Relaxed structures from a DFT study of these cases:
- a top Zn atom (originally bonded to 4 F and 1 O) carrying 2 I (the surface has 2 F fewer) on fluorinated wurtzite ZnO(10-10), with 11.9 F per nm²
- a top Zn atom (originally bonded to 4 F and 1 O) carrying 1 I (the surface has 1 F fewer) on fluorinated wurtzite ZnO(10-10), with 11.9 F per nm²
- the reaction Zn* + 2 F* → Zn vacancy + ZnF2(g) at a top Zn atom (originally bonded to 4 F and 1 O) on fluorinated wurtzite ZnO(10-10), with 11.9 F per nm²
- the reaction Zn* + 2 F* + 2 SiI4(g) → Zn vacancy + ZnI2(g) + 2 SiFI3(g) at a top Zn atom (originally bonded to 4 F and 1 O) on fluorinated wurtzite ZnO(10-10), with 11.9 F per nm²
- the reaction ZnI* + F* + HI(g) → ZnI2* + HF(g) at a top Zn atom (originally bonded to 4 F and 1 O) on fluorinated wurtzite ZnO(10-10), with 11.9 F per nm²
- the reaction ZnI2* → Zn vacancy + ZnI2(g) at a top Zn atom (originally bonded to 4 F and 1 O) on fluorinated wurtzite ZnO(10-10), with 11.9 F per nm²
- the reaction Zn* + 2 F* + 2 HI(g) → Zn vacancy + ZnI2(g) + 2 HF(g) at a top Zn atom (originally bonded to 4 F and 1 O) on fluorinated wurtzite ZnO(10-10), with 11.9 F per nm²
- the reaction ZnI* + F* + SiI4(g) → ZnI2* + SiFI3(g) at a top Zn atom (originally bonded to 4 F and 1 O) on fluorinated wurtzite ZnO(10-10), with 11.9 F per nm²

They can include metastable forms and reference structures, such as a clean host or a free molecule. Learned potentials proposed many of the starting structures, and made any amorphous part.

A slab (30 F, 2 I, 48 O and 64 Zn atoms), relaxed in r2SCAN+rVV10 with the first 72 atoms held:
144
Lattice="12.232 0 0 -5.4269 10.9622 0 0 0 32.5" pbc="T T F"
F 7.604 2.604 6
F 3.189 5.344 6
F -1.225 8.085 6
F 6.592 10.825 6
F 5.708 0.108 6.566
F 1.293 2.848 6.566
F 9.11 5.589 6.566
F 4.696 8.329 6.566
Zn 0.763 1.065 7.164
Zn 8.58 3.806 7.164
Zn 4.166 6.546 7.164
Zn -0.249 9.287 7.164
Zn 6.806 1.475 7.353
Zn 2.391 4.216 7.353
Zn -2.023 6.957 7.353
Zn 5.794 9.697 7.353
O 2.419 0.333 7.753
O 10.237 3.073 7.753
O 5.822 5.814 7.753
O 1.407 8.554 7.753
F 8.484 0.379 7.923
F 4.069 3.119 7.923
F -0.345 5.86 7.923
F 7.472 8.6 7.923
O 11.643 0.29 8.563
Zn 10.093 1.431 8.645
O 7.228 3.031 8.563
Zn 5.678 4.171 8.645
O 2.813 5.771 8.563
Zn 1.264 6.912 8.645
O -1.601 8.512 8.563
Zn -3.151 9.652 8.645
Zn 3.641 1.34 8.679
Zn -0.774 4.081 8.679
Zn 7.043 6.822 8.679
Zn 2.629 9.562 8.679
F 5.519 0.695 8.988
F 1.105 3.436 8.988
F 8.922 6.176 8.988
F 4.507 8.917 8.988
Zn 12.2 0.006 10.413
Zn 7.785 2.747 10.413
Zn 3.371 5.487 10.413
Zn -1.044 8.228 10.413
O 9.46 1.704 10.505
O 5.045 4.444 10.505
O 0.63 7.185 10.505
O -3.784 9.925 10.505
O 3.331 1.725 10.573
O -1.083 4.466 10.573
O 6.734 7.206 10.573
O 2.319 9.947 10.573
Zn 6.114 0.017 10.766
Zn 1.699 2.757 10.766
Zn -2.716 5.498 10.766
Zn 5.102 8.238 10.766
Zn 9.171 0.023 11.44
Zn 10.832 2.724 11.447
Zn 4.756 2.763 11.44
Zn 0.342 5.504 11.44
Zn 6.417 5.465 11.447
Zn -4.073 8.244 11.44
Zn 2.002 8.205 11.447
Zn -2.412 10.946 11.447
O 0.27 1.677 11.48
O 6.446 1.766 11.519
O 8.087 4.417 11.48
O 2.031 4.507 11.519
O -2.384 7.247 11.519
O 3.673 7.158 11.48
O -0.742 9.898 11.48
O 5.433 9.988 11.519
O 2.482 0.292 13.343
O 8.659 0.383 13.306
Zn 0.803 1.333 13.345
O 10.298 3.034 13.346
O 4.243 3.132 13.309
O 5.896 5.775 13.35
O -0.155 5.877 13.32
Zn 4.203 6.791 13.341
O 1.459 8.505 13.343
O 7.673 8.594 13.316
Zn -0.213 9.555 13.348
Zn 6.979 1.399 13.371
Zn 8.611 4.071 13.354
Zn 2.568 4.155 13.375
Zn -1.835 6.896 13.374
Zn 6.006 9.629 13.362
Zn 2.913 9.58 14.014
Zn 3.907 1.386 14.062
Zn -0.513 4.13 14.062
Zn 7.361 6.826 14.06
O 5.543 0.342 14.219
O 1.129 3.089 14.204
O 9.002 5.803 14.227
O 4.556 8.56 14.158
O 11.676 0.338 14.326
O 7.245 3.066 14.306
O 2.825 5.828 14.329
Zn 9.995 1.364 14.407
Zn 5.581 4.11 14.432
O -1.548 8.554 14.351
Zn -3.231 9.585 14.426
Zn 1.151 6.861 14.459
F 3.275 2.033 15.841
F 6.763 7.543 15.82
F 2.285 10.178 15.805
F -1.014 4.766 15.883
Zn 4.892 8.188 16.037
Zn 1.406 2.742 16.099
Zn 0.43 10.931 16.111
Zn 0.095 0.067 16.172
Zn 7.875 2.819 16.17
Zn 9.338 5.434 16.153
Zn 3.432 5.566 16.186
Zn -0.93 8.297 16.213
O 9.389 1.635 16.254
O 4.945 4.392 16.257
O -3.793 9.892 16.271
O 0.645 7.174 16.353
F 5.274 9.961 16.819
F 6.263 1.752 16.872
F 1.808 4.513 16.911
O 7.882 4.548 16.856
F -2.568 7.263 16.853
O 0.204 1.725 17.049
O 3.646 7.246 16.992
O -0.785 9.951 17.077
Zn 9.002 0.06 17.397
Zn 4.588 2.843 17.47
Zn 8.001 8.33 17.471
Zn 6.297 5.237 17.613
Zn 0.279 5.704 17.644
Zn 2.046 8.035 17.643
Zn 10.75 2.296 17.669
Zn -2.445 10.668 17.663
F 3.496 1.487 18.279
F 6.866 6.991 18.262
F 2.381 9.842 18.259
F 9.938 0.959 18.815
F 5.408 3.989 18.806
F -3.397 9.436 18.825
I -1.643 4.488 18.971
I 1.367 6.81 19.799

A slab (30 F, 2 I, 48 O and 64 Zn atoms), relaxed in r2SCAN+rVV10 with the first 72 atoms held:
144
Lattice="12.232 0 0 -5.4269 10.9622 0 0 0 32.5" pbc="T T F"
F 7.604 2.604 6
F 3.189 5.344 6
F -1.225 8.085 6
F 6.592 10.825 6
F 5.708 0.108 6.566
F 1.293 2.848 6.566
F 9.11 5.589 6.566
F 4.696 8.329 6.566
Zn 0.763 1.065 7.164
Zn 8.58 3.806 7.164
Zn 4.166 6.546 7.164
Zn -0.249 9.287 7.164
Zn 6.806 1.475 7.353
Zn 2.391 4.216 7.353
Zn -2.023 6.957 7.353
Zn 5.794 9.697 7.353
O 2.419 0.333 7.753
O 10.237 3.073 7.753
O 5.822 5.814 7.753
O 1.407 8.554 7.753
F 8.484 0.379 7.923
F 4.069 3.119 7.923
F -0.345 5.86 7.923
F 7.472 8.6 7.923
O 11.643 0.29 8.563
Zn 10.093 1.431 8.645
O 7.228 3.031 8.563
Zn 5.678 4.171 8.645
O 2.813 5.771 8.563
Zn 1.264 6.912 8.645
O -1.601 8.512 8.563
Zn -3.151 9.652 8.645
Zn 3.641 1.34 8.679
Zn -0.774 4.081 8.679
Zn 7.043 6.822 8.679
Zn 2.629 9.562 8.679
F 5.519 0.695 8.988
F 1.105 3.436 8.988
F 8.922 6.176 8.988
F 4.507 8.917 8.988
Zn 12.2 0.006 10.413
Zn 7.785 2.747 10.413
Zn 3.371 5.487 10.413
Zn -1.044 8.228 10.413
O 9.46 1.704 10.505
O 5.045 4.444 10.505
O 0.63 7.185 10.505
O -3.784 9.925 10.505
O 3.331 1.725 10.573
O -1.083 4.466 10.573
O 6.734 7.206 10.573
O 2.319 9.947 10.573
Zn 6.114 0.017 10.766
Zn 1.699 2.757 10.766
Zn -2.716 5.498 10.766
Zn 5.102 8.238 10.766
Zn 9.171 0.023 11.44
Zn 10.832 2.724 11.447
Zn 4.756 2.763 11.44
Zn 0.342 5.504 11.44
Zn 6.417 5.465 11.447
Zn -4.073 8.244 11.44
Zn 2.002 8.205 11.447
Zn -2.412 10.946 11.447
O 0.27 1.677 11.48
O 6.446 1.766 11.519
O 8.087 4.417 11.48
O 2.031 4.507 11.519
O -2.384 7.247 11.519
O 3.673 7.158 11.48
O -0.742 9.898 11.48
O 5.433 9.988 11.519
O 2.474 0.31 13.333
O 8.664 0.378 13.312
O 4.246 3.13 13.311
Zn 8.626 4.068 13.345
O -0.163 5.85 13.321
O 5.89 5.786 13.339
O 1.461 8.494 13.342
O 7.658 8.601 13.31
Zn -0.205 9.553 13.338
Zn 0.799 1.356 13.36
Zn 6.988 1.399 13.366
O 10.309 3.028 13.351
Zn 2.575 4.154 13.382
Zn 4.195 6.796 13.351
Zn -1.831 6.889 13.362
Zn 5.989 9.632 13.364
Zn 2.899 9.583 14.032
Zn 3.912 1.38 14.06
Zn -0.506 4.111 14.1
Zn 7.341 6.843 14.061
O 5.553 0.338 14.207
O 8.985 5.816 14.203
O 4.544 8.562 14.172
O 11.679 0.336 14.322
O 1.156 3.099 14.27
O 7.255 3.071 14.291
O -1.583 8.572 14.297
Zn 10 1.36 14.426
Zn 5.593 4.118 14.414
O 2.847 5.808 14.378
Zn 1.162 6.831 14.434
Zn -3.259 9.609 14.41
F 6.724 7.558 15.822
F 2.284 10.155 15.836
F 3.291 1.941 15.859
F -1.068 4.691 15.917
Zn 7.878 2.814 16.15
Zn 9.324 5.45 16.108
Zn 4.856 8.235 16.067
Zn -0.954 8.313 16.128
Zn 0.434 10.938 16.1
Zn 0.089 0.08 16.181
Zn 1.453 2.765 16.168
O 5.02 4.424 16.243
Zn 3.49 5.602 16.238
O 9.382 1.631 16.264
O 0.577 7.145 16.271
O -3.792 9.907 16.269
F -2.573 7.269 16.827
F 6.281 1.748 16.851
O 7.945 4.52 16.881
F 5.284 9.981 16.872
O 0.112 1.768 16.976
O 3.567 7.324 17
O -0.744 9.913 17.06
Zn 9.013 0.089 17.457
Zn 4.638 2.846 17.472
Zn 7.997 8.343 17.457
Zn 6.363 5.229 17.608
Zn 1.937 8.098 17.59
Zn 10.717 2.409 17.672
Zn 0.006 5.949 17.729
Zn -2.395 10.632 17.661
I 2.135 4.309 18.178
F 3.667 1.389 18.304
F 6.891 6.99 18.262
F 2.432 9.829 18.315
F 9.897 1.09 18.843
F 5.538 3.945 18.805
F -3.386 9.43 18.816
F 0.768 7.307 18.903
I -1.725 4.604 19.088

A slab (30 F, 2 I, 48 O and 64 Zn atoms), relaxed in r2SCAN+rVV10 with the first 72 atoms held:
144
Lattice="12.232 0 0 -5.4269 10.9622 0 0 0 32.5" pbc="T T F"
F 7.604 2.604 6
F 3.189 5.344 6
F -1.225 8.085 6
F 6.592 10.825 6
F 5.708 0.108 6.566
F 1.293 2.848 6.566
F 9.11 5.589 6.566
F 4.696 8.329 6.566
Zn 0.763 1.065 7.164
Zn 8.58 3.806 7.164
Zn 4.166 6.546 7.164
Zn -0.249 9.287 7.164
Zn 6.806 1.475 7.353
Zn 2.391 4.216 7.353
Zn -2.023 6.957 7.353
Zn 5.794 9.697 7.353
O 2.419 0.333 7.753
O 10.237 3.073 7.753
O 5.822 5.814 7.753
O 1.407 8.554 7.753
F 8.484 0.379 7.923
F 4.069 3.119 7.923
F -0.345 5.86 7.923
F 7.472 8.6 7.923
O 11.643 0.29 8.563
Zn 10.093 1.431 8.645
O 7.228 3.031 8.563
Zn 5.678 4.171 8.645
O 2.813 5.771 8.563
Zn 1.264 6.912 8.645
O -1.601 8.512 8.563
Zn -3.151 9.652 8.645
Zn 3.641 1.34 8.679
Zn -0.774 4.081 8.679
Zn 7.043 6.822 8.679
Zn 2.629 9.562 8.679
F 5.519 0.695 8.988
F 1.105 3.436 8.988
F 8.922 6.176 8.988
F 4.507 8.917 8.988
Zn 12.2 0.006 10.413
Zn 7.785 2.747 10.413
Zn 3.371 5.487 10.413
Zn -1.044 8.228 10.413
O 9.46 1.704 10.505
O 5.045 4.444 10.505
O 0.63 7.185 10.505
O -3.784 9.925 10.505
O 3.331 1.725 10.573
O -1.083 4.466 10.573
O 6.734 7.206 10.573
O 2.319 9.947 10.573
Zn 6.114 0.017 10.766
Zn 1.699 2.757 10.766
Zn -2.716 5.498 10.766
Zn 5.102 8.238 10.766
Zn 9.171 0.023 11.44
Zn 10.832 2.724 11.447
Zn 4.756 2.763 11.44
Zn 0.342 5.504 11.44
Zn 6.417 5.465 11.447
Zn -4.073 8.244 11.44
Zn 2.002 8.205 11.447
Zn -2.412 10.946 11.447
O 0.27 1.677 11.48
O 6.446 1.766 11.519
O 8.087 4.417 11.48
O 2.031 4.507 11.519
O -2.384 7.247 11.519
O 3.673 7.158 11.48
O -0.742 9.898 11.48
O 5.433 9.988 11.519
O 2.46 0.289 13.323
O 8.642 0.327 13.34
O 10.293 3.025 13.321
O 4.245 3.105 13.334
O -0.201 5.886 13.268
Zn 4.255 6.829 13.344
O 7.625 8.538 13.335
O 1.496 8.604 13.318
Zn -0.217 9.569 13.344
Zn 0.788 1.347 13.356
Zn 6.996 1.395 13.357
Zn 2.589 4.133 13.371
Zn 8.628 4.114 13.374
O 5.929 5.807 13.35
Zn -1.881 6.908 13.391
Zn 5.95 9.593 13.379
Zn -0.54 4.138 14.027
Zn 3.918 1.351 14.059
Zn 1.236 6.847 14.099
O 5.563 0.332 14.232
O 1.125 3.111 14.199
O 7.242 3.077 14.244
Zn 7.432 6.748 14.175
O 4.504 8.566 14.236
O 11.664 0.326 14.326
O 2.85 5.828 14.313
O 9.09 5.774 14.315
O -1.604 8.604 14.33
Zn 2.845 9.642 14.325
Zn 9.969 1.372 14.379
Zn 5.607 4.134 14.413
Zn -3.318 9.602 14.371
F 3.034 1.636 15.822
F -0.821 4.684 15.863
F 0.629 7.413 15.905
F 6.737 7.594 15.863
Zn 6.049 0.039 16.105
Zn 1.283 2.882 16.113
Zn 7.828 2.928 16.138
Zn 4.845 8.184 16.11
Zn -0.005 0.088 16.188
O 9.327 1.721 16.19
O 4.98 4.525 16.201
Zn 3.39 5.616 16.2
Zn -1.074 8.394 16.179
O 2.294 9.975 16.233
O -3.826 9.907 16.305
Zn 9.603 5.232 16.421
O 7.815 4.73 16.621
F 6.124 1.919 16.733
F -2.494 7.229 16.893
F 5.253 9.956 16.869
O -0.844 10.109 16.987
O 0.207 1.731 17.08
F 2.395 4.128 17.057
O 3.551 7.271 17.091
Zn 2.882 0.139 17.257
Zn 8.899 0.148 17.343
Zn 1.993 8.287 17.264
Zn 8.069 8.308 17.412
Zn 4.485 3.11 17.473
Zn 10.736 2.396 17.586
Zn 6.339 5.345 17.573
F 10.165 4.118 18.035
F 3.615 1.63 18.288
F 6.912 7.09 18.315
F 0.47 8.077 18.394
F 10.014 0.95 18.693
F 5.376 4.219 18.807
Zn -0.401 9.776 18.891
I 7.1 0.071 19.601
I -2.901 9.495 19.657

A slab (30 F, 2 I, 48 O and 64 Zn atoms), relaxed in r2SCAN+rVV10 with the first 72 atoms held:
144
Lattice="12.232 0 0 -5.4269 10.9622 0 0 0 32.5" pbc="T T F"
F 7.604 2.604 6
F 3.189 5.344 6
F -1.225 8.085 6
F 6.592 10.825 6
F 5.708 0.108 6.566
F 1.293 2.848 6.566
F 9.11 5.589 6.566
F 4.696 8.329 6.566
Zn 0.763 1.065 7.164
Zn 8.58 3.806 7.164
Zn 4.166 6.546 7.164
Zn -0.249 9.287 7.164
Zn 6.806 1.475 7.353
Zn 2.391 4.216 7.353
Zn -2.023 6.957 7.353
Zn 5.794 9.697 7.353
O 2.419 0.333 7.753
O 10.237 3.073 7.753
O 5.822 5.814 7.753
O 1.407 8.554 7.753
F 8.484 0.379 7.923
F 4.069 3.119 7.923
F -0.345 5.86 7.923
F 7.472 8.6 7.923
O 11.643 0.29 8.563
Zn 10.093 1.431 8.645
O 7.228 3.031 8.563
Zn 5.678 4.171 8.645
O 2.813 5.771 8.563
Zn 1.264 6.912 8.645
O -1.601 8.512 8.563
Zn -3.151 9.652 8.645
Zn 3.641 1.34 8.679
Zn -0.774 4.081 8.679
Zn 7.043 6.822 8.679
Zn 2.629 9.562 8.679
F 5.519 0.695 8.988
F 1.105 3.436 8.988
F 8.922 6.176 8.988
F 4.507 8.917 8.988
Zn 12.2 0.006 10.413
Zn 7.785 2.747 10.413
Zn 3.371 5.487 10.413
Zn -1.044 8.228 10.413
O 9.46 1.704 10.505
O 5.045 4.444 10.505
O 0.63 7.185 10.505
O -3.784 9.925 10.505
O 3.331 1.725 10.573
O -1.083 4.466 10.573
O 6.734 7.206 10.573
O 2.319 9.947 10.573
Zn 6.114 0.017 10.766
Zn 1.699 2.757 10.766
Zn -2.716 5.498 10.766
Zn 5.102 8.238 10.766
Zn 9.171 0.023 11.44
Zn 10.832 2.724 11.447
Zn 4.756 2.763 11.44
Zn 0.342 5.504 11.44
Zn 6.417 5.465 11.447
Zn -4.073 8.244 11.44
Zn 2.002 8.205 11.447
Zn -2.412 10.946 11.447
O 0.27 1.677 11.48
O 6.446 1.766 11.519
O 8.087 4.417 11.48
O 2.031 4.507 11.519
O -2.384 7.247 11.519
O 3.673 7.158 11.48
O -0.742 9.898 11.48
O 5.433 9.988 11.519
O 2.455 0.301 13.323
O 8.618 0.309 13.323
O 4.232 3.103 13.339
O 10.313 3.062 13.322
Zn 8.627 4.096 13.349
O -0.199 5.809 13.28
O 5.88 5.817 13.327
O 1.506 8.585 13.283
O 7.619 8.606 13.321
Zn 0.799 1.378 13.357
Zn 6.993 1.407 13.37
Zn 2.564 4.137 13.383
Zn -1.852 6.903 13.412
Zn 4.204 6.854 13.355
Zn -0.211 9.541 13.352
Zn 5.925 9.621 13.382
Zn 3.944 1.325 14.029
Zn 1.214 6.823 14.118
Zn 7.339 6.84 14.08
O 5.584 0.318 14.239
Zn -0.562 4.151 14.224
O 8.963 5.813 14.248
O 11.662 0.355 14.318
Zn 9.955 1.372 14.291
O 1.119 3.122 14.275
O 7.248 3.098 14.288
O -1.59 8.599 14.348
O 4.501 8.581 14.267
Zn 5.587 4.143 14.379
O 2.86 5.81 14.358
Zn -3.269 9.597 14.388
Zn 2.804 9.629 14.351
F 3.121 1.586 15.82
F -0.941 6.217 15.767
F 0.978 7.807 15.776
F 6.713 7.557 15.858
Zn 0.042 0.074 16.137
O 9.305 1.624 16.102
F -1.254 3.836 16.109
Zn 4.825 8.209 16.146
Zn 0.613 10.912 16.109
Zn 1.428 2.779 16.159
Zn 7.865 2.921 16.151
O 5.136 4.556 16.225
Zn -2.712 5.491 16.172
Zn 3.496 5.633 16.229
Zn -0.997 8.167 16.221
O -3.815 9.917 16.304
O 2.342 10.004 16.263
F 6.222 1.842 16.796
F 5.311 9.971 16.946
F 2.542 4.077 17.036
O 8.16 4.553 17.032
O -0.826 9.988 16.987
F -2.698 7.356 17.074
O 0.351 1.642 17.16
O 3.59 7.265 17.169
Zn 2.952 0.08 17.271
Zn 8.915 0.139 17.344
Zn 10.789 2.223 17.268
Zn 2.049 8.328 17.428
Zn 7.94 8.399 17.447
Zn 4.615 3.096 17.477
Zn 6.511 5.31 17.589
F 0.273 7.789 18.202
F 3.726 1.604 18.257
F 6.835 7.112 18.325
F 9.863 1.219 18.651
F 5.525 4.167 18.813
Zn -0.456 9.509 18.857
I -2.91 9.606 19.725
I 1.887 10.242 19.654

A molecule (2 I and 1 Zn atoms), relaxed in r2SCAN+rVV10:
3
pbc="F F F"
Zn 0 0 0
I 1.229 2.04 0.074
I -1.229 -2.04 -0.074
